Relaxed point defects in FeCuPt2 (P4/mmm)

Each is one defect in a periodic cell, named by the atoms that it adds and removes. Nearby atoms may have rearranged, and its site needn't be the most stable one. Unless it was free, the lattice is the bulk crystal's, which may come from another functional.

One Fe vacancy (Cu16Fe15Pt32, net moment 4.5 μB), relaxed in r2SCAN:
63
Lattice="-7.8725 0 7.0666 0 7.8725 7.0666 -15.745 15.745 14.1332" pbc="T T T"
Fe -3.936 0 3.533
Fe -3.936 3.936 3.533
Fe 0 3.936 3.533
Pt -5.905 3.928 5.308
Pt -3.928 5.905 5.308
Cu -5.943 1.929 7.067
Fe -7.873 3.887 7.067
Fe -3.936 3.936 7.067
Cu -5.897 5.897 7.067
Cu -1.929 5.943 7.067
Fe -7.873 7.873 7.067
Fe -3.887 7.873 7.067
Pt -5.905 3.928 8.825
Pt -7.873 5.898 8.82
Pt -3.928 5.905 8.825
Pt -5.898 7.873 8.82
Cu -9.842 5.903 10.59
Cu -5.903 5.903 10.59
Fe -11.809 7.873 10.6
Fe -7.873 7.873 10.596
Cu -9.842 9.842 10.59
Cu -5.903 9.842 10.59
Fe -11.809 11.809 10.6
Fe -7.873 11.809 10.6
Pt -7.873 5.923 12.352
Pt -13.771 7.873 12.38
Pt -9.822 7.873 12.352
Pt -5.923 7.873 12.352
Pt -11.801 9.84 12.374
Pt -7.873 9.822 12.352
Pt -13.778 11.817 12.374
Pt -9.84 11.801 12.374
Pt -11.817 13.778 12.374
Pt -7.873 13.771 12.38
Cu -13.77 9.848 14.133
Cu -9.802 9.802 14.133
Fe -11.809 11.809 14.133
Fe -15.745 11.858 14.133
Cu -13.816 13.816 14.133
Cu -9.848 13.77 14.133
Fe -11.858 15.745 14.133
Pt -15.745 9.847 15.886
Pt -11.801 9.84 15.892
Pt -13.778 11.817 15.892
Pt -9.84 11.801 15.892
Pt -15.745 13.796 15.915
Pt -11.817 13.778 15.892
Pt -17.694 15.745 15.915
Pt -13.796 15.745 15.915
Pt -9.847 15.745 15.886
Pt -15.745 17.694 15.915
Cu -17.715 13.775 17.676
Cu -13.775 13.775 17.676
Fe -15.745 15.745 17.671
Cu -17.715 17.715 17.676
Cu -13.775 17.715 17.676
Pt -17.719 15.745 19.447
Pt -19.689 17.712 19.441
Pt -15.745 17.719 19.447
Pt -17.712 19.689 19.441
Cu -17.72 17.72 21.2
Pt -19.689 17.712 22.959
Pt -17.712 19.689 22.959
